Relaxed structures from a DFT study of an O vacancy near the interface of Al2O3 on 4H-SiC(0001)

They can include metastable forms and reference structures, such as a clean host or a free molecule. Learned potentials proposed many of the starting structures, and made any amorphous part.

A periodic cell (Al50C75H4O80Si75), relaxed in r2SCAN:
284
Lattice="11.0974 0 0 -0.4268 11.0892 0 0.2194 0.2714 24.2736" pbc="T T T"
C 8.153 0.781 0.119
C 10.298 3.059 0.223
C 7.29 3.733 0.204
C 4.259 4.428 0.166
C 6.457 6.646 0.201
C 3.397 7.501 0.234
C 0.406 8.198 0.204
C 5.554 9.617 0.155
C 0.03 0.07 0.297
C 5.149 1.505 0.307
C 8.644 8.899 0.262
C 2.558 10.466 0.286
C 2.193 2.325 0.363
C 1.263 5.218 0.376
C 9.435 5.966 0.42
Si 4.714 6.179 0.743
Si 6.459 0.251 0.794
Si 8.578 2.505 0.79
Si 5.585 3.258 0.834
Si 1.676 7.003 0.85
Si 6.859 8.39 0.778
Si 0.438 1.824 0.873
Si 7.703 5.439 0.888
Si 3.896 9.193 0.881
Si 0.846 9.884 0.89
Si 8.972 10.668 0.859
Si 3.467 1.062 0.978
Si 2.616 4.041 0.993
Si 10.677 4.725 1.049
Si 9.884 7.686 0.988
C 6.448 0.284 2.717
C 8.579 2.51 2.723
C 5.582 3.258 2.742
C 4.713 6.217 2.69
C 6.882 8.428 2.703
C 3.454 1.048 2.821
C 0.473 1.79 2.771
C 2.599 4.013 2.84
C 7.71 5.462 2.778
C 1.731 6.956 2.761
C 9.861 7.695 2.84
C 3.869 9.19 2.76
C 0.894 9.912 2.778
C 9.001 10.655 2.756
C 10.696 4.728 2.879
Si 5.165 7.936 3.35
Si 1.738 0.547 3.416
Si 9.85 1.292 3.391
Si 6.872 2.016 3.361
Si 3.895 2.779 3.431
Si 8.974 4.224 3.429
Si 5.998 4.987 3.378
Si 3.028 5.749 3.406
Si 8.138 7.194 3.401
Si 2.169 8.678 3.405
Si 10.279 9.429 3.419
Si 7.295 10.15 3.374
Si 4.325 10.897 3.404
Si 0.892 3.499 3.455
Si 0.042 6.467 3.455
C 1.747 0.547 5.304
C 9.858 1.293 5.293
C 6.869 2.021 5.272
C 3.89 2.769 5.314
C 0.899 3.501 5.331
C 8.992 4.237 5.316
C 6.007 4.989 5.28
C 3.032 5.734 5.302
C 0.046 6.464 5.332
C 8.144 7.202 5.295
C 5.165 7.94 5.264
C 2.177 8.678 5.3
C 10.286 9.43 5.306
C 7.297 10.153 5.276
C 4.314 10.897 5.294
Si 6.449 0.296 5.913
Si 3.459 1.039 5.925
Si 0.469 1.775 5.938
Si 8.568 2.514 5.928
Si 5.602 3.263 5.918
Si 2.61 4.004 5.936
Si 10.708 4.734 5.945
Si 7.716 5.479 5.924
Si 4.74 6.222 5.921
Si 1.754 6.956 5.943
Si 9.854 7.702 5.929
Si 6.867 8.433 5.918
Si 3.888 9.17 5.92
Si 0.899 9.909 5.931
Si 9 10.656 5.92
C 6.445 0.295 7.801
C 3.463 1.042 7.808
C 0.478 1.774 7.821
C 8.569 2.517 7.818
C 5.609 3.268 7.807
C 2.614 4 7.822
C 10.714 4.734 7.827
C 7.731 5.486 7.808
C 4.746 6.222 7.813
C 1.757 6.947 7.827
C 9.86 7.705 7.807
C 6.869 8.435 7.809
C 3.887 9.173 7.816
C 0.907 9.902 7.816
C 9.004 10.658 7.807
Si 8.14 0.788 8.447
Si 5.176 1.539 8.428
Si 2.192 2.274 8.45
Si 10.282 3 8.442
Si 4.326 4.495 8.443
Si 8.575 8.932 8.447
Si 10.722 11.131 8.439
Si 7.311 3.777 8.46
Si 1.328 5.222 8.462
Si 9.437 5.985 8.45
Si 6.457 6.709 8.461
Si 3.463 7.448 8.455
Si 0.472 8.175 8.453
Si 5.595 9.661 8.461
Si 2.61 10.411 8.454
C 8.125 0.785 10.348
C 5.18 1.552 10.3
C 10.275 2.988 10.323
C 4.331 4.489 10.339
C 9.458 6.002 10.323
C 0.484 8.162 10.347
C 8.576 8.942 10.328
C 10.731 11.117 10.322
C 2.203 2.279 10.362
C 7.325 3.8 10.376
C 1.331 5.204 10.368
C 6.467 6.707 10.35
C 3.457 7.442 10.353
C 5.588 9.655 10.368
C 2.612 10.422 10.36
Si 0.479 1.762 10.91
Si 8.559 2.509 10.91
Si 5.626 3.268 10.928
Si 10.693 4.728 10.95
Si 9.005 10.66 10.925
Si 6.409 0.296 10.983
Si 3.494 1.064 10.967
Si 2.629 4.002 10.954
Si 7.788 5.546 11.048
Si 4.764 6.22 10.952
Si 1.755 6.919 10.97
Si 9.861 7.724 10.97
Si 6.877 8.426 11.01
Si 3.88 9.163 10.959
Si 0.909 9.88 10.954
H 0.509 1.716 12.385
H 4.728 6.194 12.444
O 10.592 4.667 12.535
O 6.192 0.343 12.614
O 3.645 1.15 12.645
O 8.449 2.468 12.574
O 5.62 3.2 12.6
O 2.784 4.016 12.637
O 1.844 6.871 12.634
O 9.759 7.904 12.626
O 6.922 8.302 12.611
O 3.76 9.247 12.613
O 0.889 9.676 12.598
O 9.112 10.75 12.562
O 8.006 5.718 12.678
Al 4.27 10.816 13.481
Al 4.027 2.905 13.569
Al 8.132 7.451 13.572
Al 9.373 4.106 13.671
Al 2.029 8.49 13.675
Al 10.211 9.446 13.699
Al 9.603 1.044 13.787
Al 6.924 2.377 13.764
Al 2.569 5.432 13.931
O 10.351 2.627 14.159
O 10.536 11.13 14.446
O 7.985 1.035 14.614
O 5.168 1.967 14.64
O 7.757 3.783 14.608
O 8.729 8.941 14.631
O 2.732 10.136 14.601
O 3.953 4.407 14.733
O 2.884 7.087 14.734
O 0.498 8.747 14.777
O 2.083 1.713 14.893
Al 1.153 11.086 14.927
O 1.284 4.57 14.967
Al 0.738 2.818 15.071
O 9.785 5.236 15.059
O 5.182 10.448 15.121
O 7.665 6.848 15.258
Al 7.97 5.158 15.737
Al 6.695 11.189 15.784
Al 0.158 5.518 15.981
Al 3.845 9.629 16.068
Al 4.75 1.417 16.249
Al 8.19 8.427 16.244
Al 4.466 4.418 16.419
Al 2.87 7.17 16.493
Al 0.427 8.661 16.591
O 11.014 2.369 16.652
O 0.988 6.912 16.66
O 0.676 10.66 16.671
O 6.256 4.408 16.762
O 4.57 7.998 16.788
O 6.41 1.398 16.89
O 2.354 8.877 16.888
O 7.369 10.037 16.927
O 3.474 11.155 16.974
O 4.066 2.808 17.145
O 9.765 8.55 17.171
O 8.911 5.077 17.333
O 3.271 5.545 17.28
Al 0.311 0.924 17.582
O 0.367 4.699 17.624
Al 6.875 2.959 17.683
Al 10.064 3.561 17.742
O 7.324 7.474 17.726
Al 2.038 10.401 18.017
O 8.558 2.61 18.051
Al 5.641 7.79 18.187
O 1.884 1.103 18.445
Al 1.897 5.14 18.404
Al 8.656 6.489 18.373
Al 3.322 2.122 18.596
O 9.745 11.21 18.587
O 0.666 9.118 18.724
Al 7.047 10.32 18.712
O 5.498 9.467 18.907
Al 9.909 9.166 18.981
O 10.636 2.625 19.238
O 2.396 3.561 19.218
O 6.186 3.457 19.347
Al 9.169 1.456 19.386
O 9.833 7.278 19.425
O 7.388 0.838 19.545
O 4.608 1.176 19.474
O 5.342 6.465 19.498
O 8.182 9.346 19.611
Al 4.06 10.351 19.598
O 1.662 6.371 19.715
O 8.124 5.532 19.77
Al 6.461 5.119 19.935
Al 1.638 8.215 19.904
Al 1.027 2.813 20.104
Al 5.944 2.007 20.413
O 3.358 8.237 20.422
Al 9.418 6.302 20.924
Al 4.369 6.96 20.999
O 10.2 9.702 20.972
O 1.509 1.361 21.066
O 9.611 1.171 21.203
O 0.669 4.139 21.202
Al 8.494 9.196 21.402
O 4.447 10.335 21.402
Al 11.142 0.276 21.492
Al 1.485 5.752 21.47
O 1.358 9.035 21.515
O 4.427 2.58 21.586
O 3.402 5.516 21.599
O 11.021 6.849 21.726
O 8.25 7.406 21.697
O 7.195 2.336 21.789
O 6.427 5.144 21.774
O 5.686 7.897 21.817
O 9.235 4.693 22.012
Al 2.986 9.387 22.039
O 7.242 10.373 21.954
Al 3.011 1.455 22.103
Al 8.248 0.949 22.378
Al 5.713 9.623 22.448
Al 7.637 3.956 22.51
Al 6.84 6.795 22.542
Al -0.042 8.538 22.541
Al 3.95 4.082 22.596
Al 10.812 4.165 22.733
O 2.717 10.974 23.036
O 0.349 0.283 23.147
O 3.479 8.049 23.067
O 9.329 9.132 23.12
O 2.61 2.822 23.165
O 1.197 5.232 23.227
H 5.346 1.772 23.486
H 9.711 6.284 23.606

A periodic cell (Al50C75H4O80Si75, charge +2), relaxed in r2SCAN:
284
Lattice="11.0974 0 0 -0.4268 11.0892 0 0.2194 0.2714 24.2736" pbc="T T T"
C 8.15 0.826 0.115
C 7.292 3.783 0.194
C 4.255 4.504 0.226
C 6.45 6.703 0.21
C 3.396 7.59 0.189
C 0.424 8.253 0.244
C 5.566 9.673 0.18
C 0.024 0.169 0.304
C 5.154 1.575 0.327
C 10.289 3.109 0.251
C 8.675 8.958 0.258
C 2.604 10.556 0.294
C 2.174 2.396 0.425
C 1.242 5.273 0.353
C 9.435 6.023 0.406
Si 6.461 0.31 0.812
Si 8.575 2.547 0.803
Si 4.709 6.26 0.76
Si 1.688 7.058 0.839
Si 6.878 8.445 0.786
Si 0.427 1.886 0.943
Si 5.588 3.319 0.86
Si 7.706 5.494 0.89
Si 3.902 9.261 0.895
Si 0.862 9.97 0.858
Si 8.982 10.726 0.874
Si 3.477 1.137 1.014
Si 2.598 4.108 1.038
Si 9.894 7.737 0.996
Si 10.665 4.779 1.054
C 6.448 0.332 2.725
C 8.573 2.553 2.727
C 4.71 6.279 2.694
C 1.74 7.005 2.749
C 6.892 8.475 2.703
C 3.454 1.11 2.844
C 0.468 1.85 2.813
C 5.584 3.311 2.754
C 7.712 5.508 2.773
C 9.864 7.741 2.839
C 3.871 9.24 2.764
C 0.898 9.978 2.755
C 9 10.703 2.761
C 2.592 4.076 2.867
C 10.695 4.779 2.879
Si 1.738 0.6 3.432
Si 9.845 1.337 3.409
Si 6.87 2.062 3.375
Si 8.973 4.269 3.432
Si 5.998 5.039 3.384
Si 3.03 5.807 3.423
Si 8.143 7.239 3.407
Si 5.169 7.989 3.359
Si 2.167 8.732 3.398
Si 10.284 9.478 3.414
Si 7.296 10.196 3.383
Si 4.324 10.947 3.416
Si 3.894 2.835 3.45
Si 0.886 3.555 3.481
Si 0.046 6.514 3.455
C 1.746 0.582 5.312
C 9.853 1.327 5.301
C 6.866 2.055 5.279
C 3.888 2.809 5.325
C 0.897 3.54 5.346
C 8.991 4.271 5.316
C 6.005 5.027 5.282
C 3.033 5.775 5.311
C 0.049 6.499 5.329
C 8.144 7.236 5.296
C 5.165 7.977 5.267
C 2.175 8.715 5.294
C 10.288 9.466 5.3
C 7.295 10.187 5.28
C 4.312 10.932 5.299
Si 6.446 0.327 5.919
Si 3.458 1.074 5.931
Si 0.466 1.809 5.942
Si 8.565 2.546 5.932
Si 5.6 3.297 5.924
Si 2.608 4.042 5.946
Si 10.706 4.769 5.947
Si 7.714 5.512 5.925
Si 4.74 6.259 5.928
Si 1.754 6.992 5.945
Si 9.856 7.734 5.925
Si 6.865 8.466 5.921
Si 3.886 9.204 5.922
Si 0.898 9.943 5.932
Si 8.999 10.687 5.921
C 6.439 0.312 7.807
C 3.46 1.062 7.812
C 0.475 1.794 7.822
C 8.566 2.535 7.819
C 5.606 3.288 7.811
C 2.612 4.023 7.828
C 10.711 4.753 7.825
C 7.727 5.505 7.806
C 4.744 6.244 7.818
C 1.755 6.97 7.828
C 9.859 7.723 7.802
C 6.863 8.454 7.811
C 3.885 9.194 7.821
C 0.905 9.924 7.814
C 9.001 10.676 7.806
Si 8.135 0.803 8.441
Si 5.172 1.556 8.43
Si 2.187 2.292 8.445
Si 10.279 3.018 8.437
Si 4.324 4.515 8.444
Si 9.434 5.999 8.44
Si 0.471 8.196 8.445
Si 8.571 8.945 8.435
Si 10.718 11.149 8.434
Si 7.308 3.792 8.454
Si 1.323 5.241 8.458
Si 6.454 6.726 8.461
Si 3.462 7.468 8.457
Si 5.592 9.678 8.469
Si 2.607 10.429 8.452
C 8.115 0.782 10.344
C 5.172 1.555 10.309
C 10.27 2.99 10.319
C 4.328 4.495 10.343
C 9.455 5.997 10.312
C 0.484 8.173 10.339
C 8.57 8.936 10.312
C 10.724 11.123 10.32
C 2.194 2.285 10.355
C 7.322 3.796 10.37
C 1.324 5.209 10.365
C 6.465 6.707 10.352
C 3.455 7.452 10.36
C 5.584 9.659 10.393
C 2.608 10.43 10.364
Si 0.472 1.767 10.904
Si 8.557 2.503 10.891
Si 5.623 3.271 10.918
Si 2.622 4.005 10.937
Si 10.688 4.725 10.95
Si 9.861 7.715 10.929
Si 0.904 9.891 10.948
Si 8.995 10.649 10.896
Si 6.402 0.3 10.992
Si 3.479 1.071 10.955
Si 7.784 5.532 11.025
Si 4.761 6.226 10.956
Si 1.748 6.922 10.953
Si 6.88 8.42 11.015
Si 3.872 9.171 10.967
H 0.509 1.71 12.38
H 4.725 6.197 12.45
O 10.581 4.633 12.537
O 9.075 10.689 12.54
O 6.179 0.367 12.643
O 3.611 1.154 12.649
O 8.445 2.429 12.562
O 5.625 3.174 12.597
O 2.779 3.989 12.623
O 1.832 6.862 12.619
O 9.769 7.856 12.584
O 6.948 8.272 12.619
O 3.732 9.266 12.64
O 0.893 9.695 12.605
O 8.003 5.658 12.664
Al 4.053 2.883 13.529
Al 8.148 7.342 13.524
Al 4.221 10.866 13.494
Al 9.347 4.018 13.635
Al 2.068 8.441 13.626
Al 10.169 9.392 13.614
Al 6.899 2.287 13.72
Al 9.567 0.983 13.753
Al 2.54 5.343 13.919
O 10.329 2.548 14.141
O 10.438 11.035 14.445
O 7.963 0.973 14.602
O 5.116 1.883 14.641
O 7.726 3.686 14.597
O 8.802 8.771 14.622
O 3.933 4.318 14.717
O 2.862 7 14.725
O 0.512 8.733 14.725
O 2.728 10.068 14.683
Al 1.04 10.893 14.888
O 1.994 1.499 15.014
O 1.273 4.415 14.967
O 9.748 5.136 15.049
Al 0.698 2.659 15.078
O 7.626 6.729 15.222
O 5.091 10.53 15.264
Al 7.951 5.046 15.716
Al 6.715 11.161 15.803
Al 0.126 5.343 15.956
Al 3.807 9.516 16.116
Al 4.751 1.186 16.23
Al 8.153 8.255 16.157
Al 4.438 4.236 16.387
Al 2.83 7.028 16.474
Al 0.324 8.462 16.464
O 10.894 2.221 16.645
O 0.936 6.771 16.584
O 0.489 10.477 16.677
O 6.21 4.296 16.77
O 4.508 7.916 16.77
O 7.46 9.901 16.769
O 6.403 1.317 16.947
O 2.273 8.739 16.929
O 4.032 2.602 17.116
O 3.254 5.39 17.224
O 3.469 10.951 17.238
O 8.895 4.974 17.342
O 9.727 8.222 17.255
Al 0.197 0.821 17.638
O 0.343 4.539 17.612
Al 6.809 2.907 17.743
O 7.281 7.415 17.668
Al 10.008 3.429 17.756
Al 1.841 10.239 17.846
Al 5.596 7.717 18.145
O 8.47 2.54 18.264
Al 1.917 4.92 18.337
Al 8.746 6.52 18.265
O 1.861 0.806 18.484
Al 7.338 9.988 18.532
O 9.573 10.991 18.524
Al 3.275 1.907 18.552
O 5.618 9.398 18.792
O 0.737 9.078 18.886
Al 9.975 9.057 19.096
O 10.697 2.351 19.157
O 2.368 3.352 19.156
Al 9.121 1.264 19.439
O 6.062 3.554 19.376
O 7.353 0.404 19.463
O 5.17 6.565 19.526
O 9.991 7.037 19.516
O 4.681 1.247 19.589
O 7.948 5.641 19.644
O 1.768 6.127 19.62
O 8.229 9.002 19.63
Al 5.218 10.821 19.739
Al 6.307 5.238 19.919
Al 1.359 7.837 19.987
Al 0.986 2.757 20.125
O 3.007 8.366 20.51
Al 5.67 2.399 20.647
Al 9.158 6.144 20.829
O 10.182 9.605 20.91
O 1.585 1.386 21.07
Al 4.212 7.174 21.064
O 9.632 1.02 21.167
O 0.654 4.123 21.178
O 4.585 10.339 21.329
Al 1.576 5.697 21.463
O 0.615 7.267 21.546
Al 8.533 9.122 21.457
Al -0.137 11.175 21.563
O 7.16 2.322 21.728
O 4.298 2.782 21.676
O 3.407 5.629 21.674
O 6.436 5.144 21.757
O 8.306 7.328 21.804
O 5.69 7.91 21.797
O 1.226 9.868 21.824
O 9.253 4.671 21.932
Al 2.955 9.61 21.976
O 7.27 10.307 21.96
Al 2.92 1.604 22.23
Al 8.306 0.895 22.386
Al 7.631 3.947 22.513
Al 5.726 9.607 22.518
Al 6.798 6.787 22.572
Al 0.12 8.67 22.617
Al 10.832 4.113 22.746
Al 3.885 4.237 22.722
O 3.489 8.225 23.002
O 9.419 9.206 23.114
O 2.965 11.184 23.069
O 0.223 0.696 23.169
O 2.509 2.987 23.226
O 1.104 5.301 23.194
H 5.343 1.821 23.51
H 9.706 6.334 23.589

A periodic cell (Al50C75H4O80Si75, charge +1, net moment 1 μB), relaxed in r2SCAN:
284
Lattice="11.0974 0 0 -0.4268 11.0892 0 0.2194 0.2714 24.2736" pbc="T T T"
C 8.163 0.805 0.131
C 10.294 3.096 0.241
C 7.3 3.765 0.2
C 4.279 4.478 0.193
C 6.45 6.687 0.199
C 3.385 7.556 0.222
C 0.416 8.233 0.244
C 5.555 9.656 0.154
C 0.015 0.143 0.294
C 5.165 1.554 0.329
C 8.665 8.936 0.258
C 2.598 10.531 0.315
C 2.211 2.375 0.365
C 1.25 5.257 0.361
C 9.438 6.007 0.409
Si 6.469 0.29 0.801
Si 8.582 2.528 0.801
Si 4.711 6.231 0.753
Si 6.868 8.431 0.771
Si 0.448 1.87 0.891
Si 5.599 3.3 0.859
Si 7.705 5.477 0.882
Si 1.679 7.038 0.86
Si 3.903 9.238 0.897
Si 0.856 9.949 0.858
Si 8.982 10.706 0.887
Si 3.485 1.117 1.008
Si 2.619 4.087 0.992
Si 9.889 7.722 1
Si 10.672 4.762 1.054
C 6.45 0.315 2.723
C 8.58 2.541 2.728
C 4.713 6.259 2.694
C 6.887 8.462 2.7
C 3.459 1.095 2.842
C 0.48 1.835 2.782
C 5.59 3.296 2.756
C 2.599 4.057 2.84
C 7.713 5.497 2.772
C 1.734 6.99 2.764
C 9.862 7.727 2.845
C 3.873 9.224 2.768
C 0.894 9.963 2.758
C 8.999 10.684 2.773
C 10.696 4.766 2.881
Si 1.742 0.588 3.422
Si 9.854 1.324 3.398
Si 6.875 2.046 3.372
Si 3.897 2.822 3.442
Si 8.975 4.256 3.431
Si 6.001 5.025 3.383
Si 3.03 5.787 3.414
Si 8.14 7.227 3.404
Si 5.169 7.973 3.357
Si 2.167 8.719 3.4
Si 10.284 9.464 3.42
Si 7.295 10.181 3.384
Si 4.328 10.934 3.413
Si 0.895 3.539 3.463
Si 0.043 6.5 3.46
C 1.749 0.574 5.309
C 9.86 1.319 5.297
C 6.87 2.046 5.279
C 3.891 2.801 5.322
C 0.901 3.53 5.337
C 8.993 4.264 5.317
C 6.009 5.018 5.284
C 3.034 5.763 5.308
C 0.047 6.49 5.335
C 8.145 7.228 5.298
C 5.167 7.967 5.269
C 2.176 8.707 5.297
C 10.29 9.456 5.307
C 7.297 10.177 5.284
C 4.316 10.924 5.3
Si 6.449 0.32 5.919
Si 3.46 1.066 5.928
Si 0.471 1.801 5.94
Si 8.569 2.538 5.93
Si 5.604 3.289 5.922
Si 2.611 4.033 5.942
Si 10.708 4.76 5.947
Si 7.717 5.505 5.927
Si 4.742 6.249 5.926
Si 1.755 6.984 5.945
Si 9.856 7.727 5.931
Si 6.867 8.458 5.924
Si 3.889 9.196 5.922
Si 0.901 9.936 5.934
Si 9.003 10.68 5.922
C 6.444 0.311 7.807
C 3.464 1.059 7.811
C 0.479 1.791 7.822
C 8.57 2.533 7.82
C 5.61 3.285 7.811
C 2.615 4.019 7.827
C 10.713 4.751 7.829
C 7.731 5.503 7.811
C 4.747 6.241 7.817
C 1.757 6.967 7.831
C 9.861 7.721 7.81
C 6.868 8.452 7.814
C 3.888 9.191 7.821
C 0.908 9.92 7.819
C 9.005 10.674 7.809
Si 8.14 0.803 8.445
Si 5.176 1.554 8.429
Si 2.192 2.289 8.448
Si 10.283 3.015 8.44
Si 4.328 4.512 8.444
Si 8.574 8.945 8.445
Si 10.722 11.147 8.44
Si 7.313 3.792 8.459
Si 1.327 5.238 8.461
Si 9.437 6 8.45
Si 6.457 6.725 8.464
Si 3.464 7.465 8.458
Si 0.472 8.193 8.455
Si 5.595 9.677 8.467
Si 2.61 10.427 8.454
C 8.124 0.788 10.348
C 5.179 1.558 10.306
C 10.275 2.993 10.321
C 4.333 4.497 10.342
C 9.457 6.006 10.326
C 8.574 8.944 10.327
C 10.73 11.125 10.327
C 2.201 2.285 10.359
C 7.327 3.803 10.377
C 1.329 5.21 10.369
C 6.465 6.714 10.354
C 3.457 7.453 10.358
C 0.483 8.174 10.353
C 5.588 9.665 10.383
C 2.612 10.431 10.364
Si 0.479 1.77 10.909
Si 8.562 2.51 10.903
Si 5.629 3.274 10.923
Si 2.628 4.006 10.943
Si 9.003 10.659 10.914
Si 6.41 0.305 10.988
Si 3.489 1.07 10.961
Si 10.69 4.73 10.951
Si 7.784 5.547 11.042
Si 4.763 6.228 10.956
Si 1.752 6.925 10.962
Si 9.858 7.725 10.962
Si 6.877 8.43 11.018
Si 3.879 9.173 10.964
Si 0.91 9.892 10.961
H 0.514 1.718 12.385
H 4.724 6.199 12.449
O 10.579 4.643 12.536
O 6.198 0.369 12.632
O 3.635 1.149 12.649
O 8.453 2.445 12.572
O 5.63 3.183 12.599
O 2.788 3.997 12.626
O 1.838 6.866 12.627
O 9.75 7.887 12.622
O 6.927 8.297 12.622
O 3.756 9.262 12.626
O 0.899 9.695 12.614
O 9.095 10.717 12.557
O 7.989 5.701 12.676
Al 4.054 2.888 13.54
Al 4.258 10.839 13.488
Al 8.12 7.396 13.563
Al 6.911 2.31 13.741
Al 9.362 4.037 13.652
Al 2.045 8.454 13.652
Al 10.161 9.415 13.672
Al 9.583 1.003 13.781
Al 2.562 5.372 13.922
O 10.347 2.572 14.155
O 10.469 11.066 14.471
O 7.976 0.988 14.618
O 5.141 1.909 14.641
O 7.741 3.719 14.602
O 3.951 4.345 14.717
O 2.869 7.029 14.733
O 8.732 8.873 14.657
O 2.729 10.064 14.653
O 0.491 8.734 14.751
O 1.285 4.469 14.948
Al 1.086 10.939 14.901
O 2.036 1.554 14.959
O 9.764 5.171 15.04
Al 0.733 2.709 15.069
O 5.133 10.483 15.186
O 7.651 6.784 15.257
Al 7.971 5.09 15.721
Al 6.708 11.157 15.805
Al 0.144 5.408 15.945
Al 3.826 9.534 16.082
Al 4.747 1.264 16.236
Al 8.151 8.348 16.241
Al 4.459 4.288 16.393
Al 2.841 7.067 16.489
Al 0.361 8.537 16.528
O 10.981 2.264 16.645
O 0.945 6.826 16.602
O 0.593 10.512 16.678
O 6.232 4.325 16.773
O 4.542 7.931 16.77
O 6.401 1.336 16.917
O 2.316 8.769 16.937
O 7.367 9.971 16.922
O 4.025 2.667 17.115
O 3.498 11.001 17.125
O 3.264 5.428 17.232
O 9.732 8.375 17.248
O 8.921 5.015 17.328
Al 0.277 0.834 17.576
O 0.375 4.585 17.571
Al 6.865 2.904 17.706
Al 10.062 3.473 17.736
O 7.285 7.418 17.704
Al 1.927 10.256 17.956
O 8.547 2.558 18.112
Al 5.609 7.724 18.166
Al 1.92 4.949 18.342
Al 8.68 6.476 18.306
O 1.873 0.898 18.454
O 9.687 11.099 18.537
Al 3.278 1.986 18.566
Al 7.06 10.246 18.704
O 0.678 9.06 18.845
O 5.473 9.413 18.879
Al 9.889 9.208 19.018
O 10.678 2.515 19.212
O 2.376 3.408 19.194
O 6.126 3.42 19.35
Al 9.186 1.368 19.42
O 7.365 0.754 19.548
O 4.581 1.136 19.515
O 5.178 6.509 19.519
O 9.901 7.05 19.504
O 1.734 6.132 19.634
O 8.14 9.209 19.6
Al 4.185 10.411 19.579
O 7.912 5.561 19.665
Al 6.27 5.111 19.923
Al 1.265 7.832 19.985
Al 1.009 2.761 20.164
Al 5.972 1.994 20.449
O 2.959 8.291 20.552
Al 9.122 6.144 20.829
O 10.157 9.581 20.892
Al 4.201 7.102 21.033
O 9.712 1.02 21.141
O 1.626 1.371 21.094
O 0.666 4.12 21.215
O 4.421 10.291 21.35
Al 8.495 9.146 21.416
Al 1.596 5.68 21.479
Al -0.136 11.168 21.543
O 4.516 2.62 21.61
O 3.438 5.543 21.642
O 0.556 7.231 21.553
O 8.229 7.349 21.74
O 7.294 2.303 21.761
O 6.39 5.112 21.774
O 5.627 7.913 21.796
O 1.18 9.834 21.843
O 9.24 4.7 21.954
O 7.258 10.341 21.96
Al 3.09 1.548 22.142
Al 2.88 9.525 22.072
Al 8.398 0.901 22.384
Al 7.624 3.926 22.513
Al 6.754 6.788 22.549
Al 5.697 9.646 22.455
Al 4.053 4.13 22.633
Al 0.056 8.644 22.614
Al 10.818 4.138 22.746
O 3.415 8.134 23.048
O 9.378 9.143 23.109
O 2.927 11.133 23.102
O 11.142 0.595 23.166
O 2.652 2.921 23.165
O 1.114 5.295 23.211
H 5.364 1.813 23.51
H 9.705 6.326 23.592
